Relaxed point defects in Ag3K3Na2Sn4O12 (C2/m)

Each is one defect in a periodic cell, named by the atoms that it adds and removes. Nearby atoms may have rearranged, and its site needn't be the most stable one. Unless it was free, the lattice is the bulk crystal's, which may come from another functional.

Pd in place of one Ag atom (Ag8K9Na6O36PdSn12, charge +3), loosely relaxed in r2SCAN:
72
Lattice="8.4367 4.8752 -0.039 8.4367 -4.8752 -0.039 -0.0078 0 -12.448" pbc="T T T"
Ag 5.71 -0.012 -12.459
O 5.721 -3.03 -10.469
O 11.328 -3.033 -10.494
O 8.526 -1.867 -10.512
O 5.382 0.005 -10.453
O 10.963 0.003 -10.496
O 16.607 0.017 -10.531
O 8.523 1.84 -10.48
O 5.707 3.059 -10.45
O 11.339 3.057 -10.474
Na 1.852 0.008 -9.46
Na 7.484 -0.001 -9.494
Na 13.093 0.006 -9.534
Sn 10.286 -1.618 -9.357
Sn 10.297 1.636 -9.357
Sn 7.479 -3.242 -9.334
Sn 4.662 -1.615 -9.329
Sn 4.677 1.633 -9.333
Sn 7.471 3.247 -9.345
O 12.06 -1.804 -8.265
O 3.922 0.013 -8.251
O 9.538 0.005 -8.281
O 15.178 0.004 -8.31
O 12.072 1.802 -8.254
O 9.25 3.08 -8.253
O 9.251 -3.059 -8.242
O 6.443 -1.8 -8.232
O 6.447 1.807 -8.223
K 8.432 -1.507 -6.263
K 14.05 -1.516 -6.291
K 11.241 0.002 -6.282
K 8.431 1.521 -6.266
K 14.055 1.515 -6.292
K 8.431 4.873 -6.264
K 2.811 -1.515 -6.236
K 5.623 0 -6.249
K 2.805 1.515 -6.241
O 7.609 -3.066 -4.288
O 4.8 -1.81 -4.264
O 10.419 -1.809 -4.298
O 12.94 0.004 -4.281
O 4.788 1.793 -4.274
O 10.415 1.799 -4.31
O 7.609 3.07 -4.277
O 1.683 -0.005 -4.22
O 7.324 -0.004 -4.246
Sn 9.383 -3.252 -3.198
Sn 6.576 -1.628 -3.171
Sn 12.197 -1.623 -3.201
Sn 6.565 1.626 -3.171
Sn 12.183 1.623 -3.198
Sn 9.391 3.236 -3.188
Na 15.006 -0.003 -3.066
Na 3.767 -0.002 -2.994
Na 9.381 -0.009 -3.036
O 11.14 -3.04 -2.06
O 11.481 -0.005 -2.076
O 8.341 1.83 -2.05
O 5.521 3.048 -2.057
O 11.153 3.047 -2.08
O 5.532 -3.043 -2.036
O 8.34 -1.878 -2.02
O 0.251 0.007 -2.002
O 5.897 -0.007 -2.032
Ag 11.193 -2.989 -0.051
Ag 11.151 -0.013 -0.071
Ag 11.266 3.038 -0.053
Ag 8.425 -4.808 -0.043
Ag 5.67 -2.99 -0.03
Pd 8.437 -2.02 -0.042
Ag 8.433 1.838 -0.041
Ag 5.603 3.049 -0.03

Pd in place of one Ag atom (Ag8K9Na6O36PdSn12, charge +2, atomic moments summing to 2.9 μB), loosely relaxed in r2SCAN:
72
Lattice="8.4367 4.8752 -0.039 8.4367 -4.8752 -0.039 -0.0078 0 -12.448" pbc="T T T"
O 16.602 0.001 -10.591
O 11.341 -3.057 -10.462
O 8.534 -1.838 -10.464
O 11.007 0.001 -10.464
O 8.534 1.839 -10.463
O 11.341 3.059 -10.463
O 5.724 -3.055 -10.433
O 5.374 0.001 -10.431
O 5.723 3.055 -10.434
Na 1.866 0.001 -9.458
Na 7.485 0.001 -9.505
Na 13.11 0.001 -9.512
Sn 10.31 -1.619 -9.355
Sn 10.31 1.621 -9.355
Sn 7.481 -3.222 -9.331
Sn 4.672 -1.618 -9.321
Sn 4.672 1.619 -9.321
Sn 7.48 3.224 -9.331
O 9.541 0.001 -8.265
O 15.21 0.001 -8.321
O 9.261 -3.081 -8.243
O 6.451 -1.795 -8.206
O 12.077 -1.805 -8.235
O 3.924 0 -8.216
O 6.451 1.797 -8.206
O 12.077 1.806 -8.235
O 9.261 3.083 -8.243
K 8.433 -1.515 -6.264
K 14.058 -1.511 -6.291
K 11.24 0 -6.282
K 8.433 1.516 -6.264
K 14.058 1.512 -6.29
K 2.807 -1.511 -6.237
K -0.004 0 -6.225
K 5.626 0 -6.246
K 2.808 1.512 -6.237
O 7.604 -3.082 -4.285
O 4.788 -1.805 -4.293
O 10.414 -1.796 -4.322
O 7.325 0 -4.263
O 12.941 0 -4.311
O 4.788 1.805 -4.293
O 10.414 1.796 -4.322
O 7.604 3.082 -4.285
O 1.656 0 -4.206
Sn 9.385 -3.223 -3.197
Sn 6.555 -1.62 -3.172
Sn 12.193 -1.618 -3.207
Sn 6.555 1.62 -3.173
Sn 12.193 1.619 -3.206
Sn 9.385 3.223 -3.197
Na 14.999 0 -3.07
Na 3.756 0 -3.017
Na 9.381 0 -3.021
O 5.524 -3.058 -2.064
O 11.142 -3.055 -2.094
O 8.331 -1.839 -2.064
O 5.858 0 -2.064
O 11.492 0 -2.096
O 8.331 1.839 -2.064
O 5.524 3.057 -2.066
O 11.142 3.056 -2.094
O 0.263 0 -1.937
Ag 11.255 -3.094 -0.054
Ag 11.281 0 -0.052
Ag 11.255 3.099 -0.054
Ag 5.618 -3.098 -0.025
Ag 8.438 -1.908 -0.04
Pd 0.001 0 -0.001
Ag 5.592 0.001 -0.027
Ag 8.436 1.908 -0.039
Ag 5.617 3.094 -0.026

Pd in place of one Ag atom (Ag23K24Na16O96PdSn32, charge +1, atomic moments summing to 1.9 μB), relaxed in r2SCAN:
192
Lattice="11.2489 9.7504 -0.052 -11.2489 9.7504 0.052 0.0078 9.7504 12.448" pbc="T T T"
Ag 0 0.049 0
Pd 0.001 2.936 0
Ag -2.765 4.881 0.021
Ag 0 6.646 -0.001
Ag -5.618 6.65 0.027
Ag -2.809 7.985 0.014
Ag 8.427 7.972 -0.038
Ag -5.622 9.75 0.025
Ag -0.001 9.752 0
Ag 5.622 9.75 -0.025
Ag -2.812 11.527 0.015
Ag -8.494 11.585 0.038
Ag 8.494 11.583 -0.038
Ag -5.628 12.853 0.026
Ag 0 12.852 0
Ag 5.628 12.854 -0.027
Ag -2.812 14.624 0.013
Ag 2.812 14.625 -0.014
Ag 0 16.428 0
O 0.101 3.029 2.037
O 2.563 4.878 2.039
O 5.721 6.698 2.036
O 5.387 9.754 2.029
O 2.914 11.575 2.048
O 8.54 11.575 2.017
O 5.728 12.812 2.037
O 2.573 14.63 2.042
O 2.91 17.688 2.05
O -0.243 19.506 2.041
O -3.047 4.88 2.072
O -5.524 6.698 2.091
O 0.098 6.702 2.065
O -2.716 7.94 2.08
O 2.911 7.935 2.051
O -5.867 9.756 2.078
O -0.243 9.756 2.058
O -8.347 11.577 2.089
O -2.717 11.572 2.079
O -5.529 12.811 2.09
O 0.099 12.81 2.065
O -3.053 14.631 2.069
O 0.099 16.453 2.054
O -2.714 17.687 2.078
Na -0.941 4.879 2.99
Na -3.763 9.756 3.029
Na 1.863 9.756 2.985
Na 7.487 9.755 2.97
Na -6.575 14.63 3.027
Na -0.945 14.629 2.998
Na 4.678 14.63 2.98
Na 1.863 19.504 2.987
Sn 1.865 6.508 3.147
Sn 4.679 8.127 3.135
Sn 4.682 11.381 3.134
Sn 1.868 13.002 3.147
Sn 7.492 13.009 3.123
Sn 1.872 16.255 3.146
Sn 4.68 17.878 3.135
Sn -3.754 6.51 3.175
Sn -0.946 8.131 3.163
Sn -6.569 11.381 3.184
Sn -0.944 11.381 3.162
Sn -9.384 13.005 3.196
Sn -3.756 13.005 3.174
Sn -3.761 16.254 3.174
Sn -0.948 17.873 3.16
Sn -0.944 21.129 3.164
O 1.113 4.873 4.247
O 3.933 9.755 4.239
O 9.274 12.83 4.24
O 6.747 14.632 4.227
O -1.979 6.677 4.301
O 3.643 6.673 4.272
O -4.795 7.958 4.314
O 0.834 7.958 4.288
O -7.319 9.758 4.287
O -1.693 9.756 4.272
O -4.796 11.554 4.311
O 0.835 11.552 4.287
O 6.463 11.553 4.257
O -7.609 12.828 4.315
O -1.98 12.834 4.299
O 3.647 12.832 4.272
O -4.505 14.629 4.281
O 1.12 14.633 4.251
O -1.979 16.425 4.295
O 3.645 16.428 4.273
O -4.792 17.706 4.312
O 0.829 17.708 4.277
O -1.688 19.504 4.257
O 0.831 21.305 4.28
K 0.003 6.389 6.223
K -2.809 8.245 6.237
K 2.817 8.243 6.209
K -5.621 9.754 6.25
K 0.005 9.753 6.222
K 5.628 9.755 6.198
K -2.811 11.267 6.237
K 2.815 11.265 6.208
K -5.621 13.12 6.249
K 0.002 13.119 6.219
K 5.628 13.119 6.197
K -2.807 14.629 6.239
K 2.814 14.629 6.21
K 8.442 14.63 6.185
K 0.005 16.14 6.225
K 5.628 16.139 6.199
K -2.81 17.993 6.238
K 2.816 17.995 6.21
K 0.003 19.504 6.225
K -2.807 21.016 6.24
K 2.818 21.017 6.212
K 0.005 22.87 6.228
K -8.434 14.629 6.26
K -5.621 16.14 6.251
O 4.793 11.554 8.139
O 1.986 16.426 8.147
O 7.611 16.427 8.123
O 4.801 17.709 8.135
O 4.803 21.304 8.137
O 1.987 22.584 8.149
O -0.821 7.958 8.17
O 1.696 9.754 8.191
O -0.824 11.554 8.167
O -3.632 12.828 8.185
O 1.983 12.829 8.155
O -6.736 14.629 8.219
O -1.106 14.622 8.201
O 4.51 14.632 8.169
O -9.262 16.425 8.204
O -3.635 16.423 8.176
O -6.449 17.707 8.189
O -0.826 17.707 8.159
O -3.926 19.505 8.208
O 1.7 19.506 8.176
O 7.326 19.507 8.16
O -0.827 21.303 8.16
O -3.64 22.582 8.176
O -1.112 24.383 8.197
Sn 9.385 16.255 9.249
Sn 0.956 8.122 9.288
Sn -4.672 11.38 9.316
Sn 0.951 11.379 9.284
Sn -1.858 13.004 9.305
Sn 3.764 13.009 9.273
Sn -7.48 16.255 9.326
Sn -1.858 16.258 9.3
Sn 3.76 16.26 9.273
Sn -4.671 17.877 9.313
Sn 0.953 17.881 9.285
Sn 6.576 17.877 9.262
Sn -4.674 21.131 9.314
Sn 0.952 21.131 9.285
Sn -1.86 22.752 9.3
Sn 3.763 22.755 9.273
Na 6.579 14.628 9.416
Na 3.769 19.508 9.422
Na 0.953 24.378 9.449
Na -1.856 9.752 9.459
Na -4.667 14.629 9.473
Na 0.948 14.625 9.458
Na -7.478 19.508 9.482
Na -1.856 19.505 9.46
O 8.346 17.687 10.346
O 0.25 9.755 10.406
O -2.894 11.575 10.411
O 2.716 11.577 10.38
O -0.093 12.778 10.411
O -2.556 14.628 10.409
O 3.054 14.63 10.376
O -5.713 16.448 10.412
O 5.531 16.447 10.356
O -0.09 16.451 10.382
O -8.527 17.689 10.421
O -2.903 17.685 10.396
O 2.723 17.691 10.368
O -5.378 19.505 10.42
O 0.25 19.506 10.389
O 5.874 19.506 10.37
O -2.906 21.325 10.399
O 2.723 21.324 10.369
O -5.721 22.561 10.411
O -0.092 22.561 10.383
O 5.537 22.561 10.358
O -2.565 24.38 10.405
O 3.06 24.382 10.379
O -0.091 26.204 10.393
Ag 2.771 14.632 12.426
Ag 5.626 16.401 12.42
Ag 2.817 17.736 12.433
Ag 2.819 21.279 12.433
Ag -8.419 17.722 12.485

Pd in place of one Ag atom (Ag23K24Na16O96PdSn32, charge -1), relaxed in r2SCAN:
192
Lattice="11.2489 9.7504 -0.052 -11.2489 9.7504 0.052 0.0078 9.7504 12.448" pbc="T T T"
Ag 0 0.142 0
Pd 0 3.115 0
Ag -2.621 4.808 0.029
Ag 0 6.491 0
Ag -5.622 6.644 0.026
Ag 5.622 6.644 -0.027
Ag -2.797 7.946 0.012
Ag 2.797 7.946 -0.012
Ag 8.439 7.993 -0.038
Ag 0 9.721 0
Ag -5.639 9.752 0.025
Ag 5.638 9.752 -0.026
Ag -2.821 11.519 0.012
Ag 2.82 11.519 -0.012
Ag -8.563 11.552 0.039
Ag 8.565 11.553 -0.04
Ag 5.655 12.844 -0.023
Ag 0 12.851 0
Ag -2.817 14.63 0.012
Ag 2.816 14.63 -0.012
Ag 0 16.445 0
O 5.725 6.695 2.046
O 5.386 9.75 2.04
O 5.726 12.809 2.05
O 0.101 3.057 2.069
O -3.049 4.875 2.094
O 2.577 4.883 2.078
O -5.525 6.693 2.097
O 0.105 6.701 2.085
O -2.711 7.931 2.086
O 2.911 7.931 2.06
O -5.862 9.75 2.093
O -0.239 9.751 2.063
O -8.334 11.569 2.125
O -2.715 11.566 2.083
O 2.914 11.57 2.059
O 8.526 11.56 2.061
O -5.525 12.806 2.094
O 0.1 12.807 2.07
O -3.052 14.624 2.076
O 2.574 14.626 2.052
O 0.099 16.448 2.072
O -2.716 17.683 2.086
O 2.914 17.681 2.058
O -0.238 19.496 2.085
Na -0.939 4.872 2.988
Na -3.761 9.746 3.025
Na 1.866 9.749 2.99
Na 7.488 9.752 2.981
Na -6.574 14.626 3.027
Na -0.945 14.629 2.999
Na 4.68 14.627 2.984
Na 1.864 19.504 2.993
Sn 4.677 8.124 3.14
Sn 4.686 11.379 3.142
Sn 7.5 13.001 3.136
Sn 4.684 17.875 3.141
Sn -3.753 6.494 3.18
Sn 1.867 6.499 3.165
Sn -0.938 8.122 3.169
Sn -6.575 11.38 3.193
Sn -0.945 11.375 3.164
Sn -9.39 13.001 3.201
Sn -3.76 12.997 3.177
Sn 1.87 13 3.153
Sn -3.754 16.253 3.179
Sn 1.867 16.254 3.153
Sn -0.945 17.883 3.172
Sn -0.938 21.135 3.162
O 3.93 9.753 4.247
O 6.735 14.627 4.245
O 1.112 4.879 4.28
O -1.978 6.678 4.312
O 3.653 6.677 4.288
O -4.788 7.953 4.32
O 0.838 7.965 4.304
O -7.317 9.745 4.304
O -1.695 9.753 4.273
O -4.789 11.546 4.319
O 0.834 11.546 4.289
O 6.452 11.547 4.278
O -7.598 12.834 4.341
O -1.978 12.83 4.301
O 3.645 12.832 4.28
O 9.273 12.836 4.272
O -4.507 14.625 4.284
O 1.117 14.625 4.258
O -1.978 16.418 4.306
O 3.647 16.42 4.279
O -4.791 17.704 4.319
O 0.84 17.701 4.299
O -1.698 19.5 4.287
O 0.836 21.296 4.306
K 0.003 6.386 6.222
K -2.809 8.241 6.237
K 2.816 8.241 6.212
K 5.628 9.749 6.198
K -5.621 9.752 6.25
K 0 9.755 6.228
K -2.806 11.264 6.241
K 2.815 11.261 6.212
K -5.621 13.114 6.249
K 0.004 13.115 6.226
K 5.628 13.119 6.197
K -2.812 14.623 6.238
K 2.812 14.628 6.214
K 8.444 14.628 6.182
K 0.005 16.136 6.226
K 5.628 16.139 6.199
K -2.809 17.992 6.235
K 2.816 17.992 6.21
K 0.007 19.505 6.22
K -2.807 21.011 6.236
K 2.814 21.014 6.207
K 0.003 22.866 6.22
K -8.43 14.623 6.261
K -5.621 16.133 6.25
O -0.833 7.95 8.149
O -0.828 11.546 8.141
O 4.804 11.547 8.118
O 1.983 12.835 8.125
O 1.986 16.428 8.136
O 7.609 16.42 8.117
O -0.831 17.716 8.144
O 4.796 17.704 8.128
O 7.324 19.495 8.143
O 4.797 21.296 8.128
O 1.986 22.58 8.147
O 1.706 9.749 8.16
O -3.644 12.834 8.158
O -6.735 14.625 8.216
O -1.105 14.629 8.168
O 4.521 14.626 8.151
O -9.264 16.418 8.193
O -3.645 16.427 8.159
O -6.45 17.703 8.18
O -3.923 19.503 8.201
O 1.702 19.503 8.175
O -0.827 21.296 8.159
O -3.637 22.582 8.168
O -1.11 24.375 8.19
Sn 9.389 16.254 9.242
Sn 0.951 8.132 9.276
Sn -4.666 11.379 9.306
Sn 0.946 11.384 9.286
Sn -1.851 13.001 9.298
Sn 3.756 13 9.26
Sn -1.86 16.25 9.283
Sn 3.761 16.244 9.267
Sn -7.488 16.252 9.321
Sn -4.67 17.874 9.308
Sn 0.946 17.872 9.279
Sn 6.572 17.875 9.255
Sn -4.678 21.129 9.306
Sn 0.952 21.125 9.284
Sn 3.767 22.747 9.271
Sn -1.862 22.75 9.295
Na 6.577 14.624 9.412
Na 3.769 19.498 9.422
Na 0.952 24.378 9.448
Na -1.857 9.755 9.454
Na -4.668 14.624 9.472
Na 0.947 14.619 9.46
Na -7.48 19.5 9.465
Na -1.859 19.499 9.457
O 2.731 11.559 10.334
O 8.343 17.681 10.337
O 0.245 9.745 10.364
O -2.907 11.569 10.374
O -0.093 12.808 10.378
O -2.57 14.633 10.37
O 3.057 14.625 10.353
O -5.718 16.445 10.401
O 5.533 16.443 10.35
O -0.097 16.451 10.363
O -8.526 17.683 10.413
O -2.903 17.682 10.388
O 2.719 17.682 10.361
O -5.379 19.5 10.408
O 0.246 19.502 10.384
O 5.869 19.5 10.354
O -2.906 21.32 10.389
O 2.722 21.317 10.365
O -5.718 22.558 10.398
O -0.093 22.557 10.378
O 5.532 22.556 10.354
O -2.567 24.377 10.396
O 3.059 24.374 10.371
O -0.092 26.198 10.375
Ag 2.625 14.558 12.418
Ag -8.432 17.743 12.485
Ag -5.647 22.594 12.471

Pd in place of one Ag atom (Ag23K24Na16O96PdSn32, atomic moments summing to 0.9 μB), relaxed in r2SCAN:
192
Lattice="11.2489 9.7504 -0.052 -11.2489 9.7504 0.052 0.0078 9.7504 12.448" pbc="T T T"
Ag 0 0.063 -0.001
Pd 0.001 3.035 0.002
Ag -2.735 4.857 0.023
Ag -5.622 6.643 0.026
Ag 5.623 6.644 -0.027
Ag -2.809 7.976 0.012
Ag 2.809 7.977 -0.014
Ag 8.435 7.978 -0.039
Ag 0 9.743 -0.001
Ag 5.63 9.75 -0.025
Ag -2.814 11.519 0.013
Ag 2.814 11.52 -0.014
Ag -8.51 11.557 0.041
Ag 0 12.856 0
Ag 5.635 12.852 -0.025
Ag -2.813 14.625 0.012
Ag 2.813 14.625 -0.013
Ag 0 16.414 -0.001
O 2.567 4.878 2.047
O 5.723 6.694 2.043
O 5.385 9.751 2.038
O 8.536 11.567 2.031
O 5.728 12.809 2.044
O 0.099 3.05 2.05
O -3.047 4.876 2.08
O -5.523 6.693 2.095
O 0.101 6.698 2.069
O -2.713 7.935 2.082
O 2.911 7.932 2.056
O -5.867 9.751 2.087
O -0.242 9.75 2.063
O -8.345 11.572 2.108
O -2.716 11.566 2.083
O 2.914 11.569 2.056
O -5.529 12.807 2.092
O 0.1 12.806 2.069
O -3.054 14.625 2.075
O 2.572 14.626 2.05
O 0.1 16.447 2.068
O -2.714 17.684 2.082
O 2.912 17.684 2.055
O -0.242 19.503 2.064
Na -0.941 4.876 2.993
Na -3.763 9.749 3.024
Na 1.864 9.752 2.988
Na 7.488 9.75 2.972
Na -6.574 14.626 3.027
Na -0.946 14.626 3
Na 4.677 14.627 2.98
Na 1.863 19.502 2.99
Sn 4.68 8.123 3.136
Sn 4.682 11.379 3.136
Sn 1.869 12.998 3.149
Sn 7.497 13 3.126
Sn 1.868 16.254 3.148
Sn 4.682 17.874 3.136
Sn -3.753 6.504 3.176
Sn 1.867 6.503 3.151
Sn -0.945 8.124 3.164
Sn -6.57 11.379 3.187
Sn -0.945 11.378 3.162
Sn -9.383 13.003 3.198
Sn -3.758 12.998 3.175
Sn -3.757 16.252 3.175
Sn -0.945 17.873 3.162
Sn -0.945 21.129 3.161
O 3.931 9.751 4.243
O 6.745 14.627 4.231
O 1.116 4.875 4.259
O -1.98 6.677 4.307
O 3.645 6.671 4.278
O -4.792 7.953 4.319
O 0.834 7.956 4.291
O -7.319 9.751 4.295
O -1.694 9.752 4.273
O -4.794 11.549 4.317
O 0.833 11.547 4.291
O 6.46 11.549 4.266
O -7.605 12.829 4.327
O -1.98 12.83 4.303
O 3.647 12.829 4.278
O 9.275 12.831 4.253
O -4.505 14.625 4.284
O 1.119 14.627 4.256
O -1.979 16.421 4.303
O 3.646 16.424 4.278
O -4.792 17.702 4.318
O 0.833 17.705 4.291
O -1.692 19.501 4.27
O 0.831 21.305 4.286
K 0.003 6.385 6.223
K -2.809 8.242 6.238
K 2.816 8.241 6.21
K -5.621 9.752 6.25
K 0.003 9.752 6.225
K 5.628 9.751 6.198
K -2.809 11.262 6.239
K 2.815 11.261 6.211
K -5.62 13.117 6.249
K 0.003 13.117 6.221
K 5.628 13.118 6.197
K -2.808 14.625 6.238
K 2.815 14.627 6.211
K 8.443 14.627 6.184
K 0.004 16.136 6.224
K 5.628 16.135 6.199
K -2.809 17.992 6.236
K 2.816 17.992 6.21
K 0.005 19.503 6.222
K -2.807 21.012 6.237
K 2.816 21.013 6.21
K 0.004 22.868 6.225
K -8.433 14.625 6.262
K -5.621 16.134 6.25
O 4.797 11.55 8.128
O 1.981 12.831 8.143
O 1.985 16.424 8.143
O 7.611 16.424 8.118
O 4.799 17.704 8.129
O 4.802 21.301 8.13
O 1.988 22.58 8.144
O -0.826 7.955 8.156
O 1.7 9.751 8.177
O -0.823 11.555 8.159
O -3.636 12.83 8.172
O -6.736 14.626 8.215
O -1.106 14.625 8.19
O 4.511 14.627 8.165
O -9.263 16.422 8.196
O -3.638 16.422 8.169
O -6.449 17.703 8.181
O -0.826 17.706 8.155
O -3.924 19.502 8.203
O 1.701 19.503 8.175
O 7.326 19.502 8.153
O -0.826 21.298 8.157
O -3.639 22.58 8.169
O -1.112 24.377 8.191
Sn 9.388 16.254 9.246
Sn 0.952 8.123 9.285
Sn -4.671 11.379 9.312
Sn 0.95 11.379 9.286
Sn -1.857 13.002 9.302
Sn 3.759 13 9.27
Sn -7.484 16.253 9.324
Sn -1.86 16.254 9.296
Sn 3.761 16.255 9.271
Sn -4.673 17.874 9.311
Sn 0.952 17.875 9.284
Sn 6.575 17.874 9.26
Sn -4.675 21.13 9.31
Sn 0.953 21.129 9.285
Sn -1.861 22.749 9.298
Sn 3.766 22.749 9.273
Na 6.58 14.625 9.415
Na 3.771 19.503 9.423
Na 0.954 24.376 9.447
Na -1.855 9.752 9.457
Na -4.667 14.626 9.472
Na 0.95 14.623 9.455
Na -7.48 19.503 9.475
Na -1.857 19.502 9.458
O 8.345 17.684 10.34
O 0.25 9.752 10.383
O -2.897 11.572 10.392
O 2.719 11.568 10.365
O -0.094 12.794 10.402
O -2.559 14.628 10.4
O 3.054 14.627 10.367
O -5.715 16.444 10.404
O -0.092 16.447 10.377
O 5.531 16.443 10.352
O -8.526 17.686 10.416
O -2.903 17.683 10.391
O 2.721 17.687 10.365
O -5.378 19.502 10.409
O 0.249 19.502 10.384
O 5.874 19.503 10.359
O -2.906 21.32 10.392
O 2.723 21.319 10.365
O -5.721 22.56 10.403
O -0.092 22.557 10.378
O 5.536 22.559 10.355
O -2.564 24.377 10.397
O 3.062 24.377 10.372
O -0.092 26.197 10.379
Ag 2.736 14.608 12.422
Ag 0.009 16.359 12.447
Ag 8.518 21.306 12.406
Ag -8.426 17.729 12.486
Ag -5.622 19.5 12.472
Ag -5.627 22.602 12.472
